Relaxed structures: Fm-3m ZrN(100) on Fm-3m HfC(100)

1 cell of ZrN(100) on 1 of HfC(100), with [01-1] along [011]; the film is strained by +1.1% and +1.1% in the plane and −0.1% along its normal. The learned potential PET-MAD placed the film on the substrate, for up to three pairs of terminations. DFT then relaxed up to 6 Å on each side of the interface, with the rest of the substrate held and the rest of the film rigid, and the same atoms of each slab alone.

The interface (5 C, 5 Hf, 6 N and 6 Zr atoms), relaxed in r2SCAN+rVV10:
22
Lattice="3.2753 0 0 0 3.2753 0 0 0 38.4" pbc="T T F"
C 1.636 1.635 7.683
Hf 3.275 0 7.764
Hf 1.638 1.639 10.022
C 3.273 3.273 9.968
Hf 0 0 12.3
C 1.638 1.638 12.3
C 0.001 0 14.632
Hf 1.638 1.638 14.595
Hf 0.001 0 16.893
C 1.639 1.638 16.963
N 0.002 0 19.232
Zr 1.639 1.638 19.216
N 1.639 1.638 21.506
Zr 0.002 0.001 21.551
N 0.002 0.001 23.796
Zr 1.64 1.638 23.796
Zr 0.002 0.001 26.083
N 1.64 1.638 26.083
N 0.004 0 28.385
Zr 1.64 1.638 28.351
Zr 0.004 0.001 30.527
N 1.645 1.639 30.719

The strained slab of Fm-3m ZrN(100) alone (6 N and 6 Zr atoms), relaxed in r2SCAN+rVV10:
12
Lattice="3.2753 0 0 0 3.2753 0 0 0 25.6" pbc="T T F"
N 0.007 0.001 7.079
Zr 1.644 1.639 7.233
Zr 0.007 0.001 9.43
N 1.644 1.639 9.353
N 0.007 0.001 11.656
Zr 1.645 1.639 11.656
Zr 0.007 0.001 13.943
N 1.645 1.639 13.943
N 0.009 0.001 16.245
Zr 1.645 1.638 16.212
Zr 0.009 0.002 18.387
N 1.649 1.64 18.579
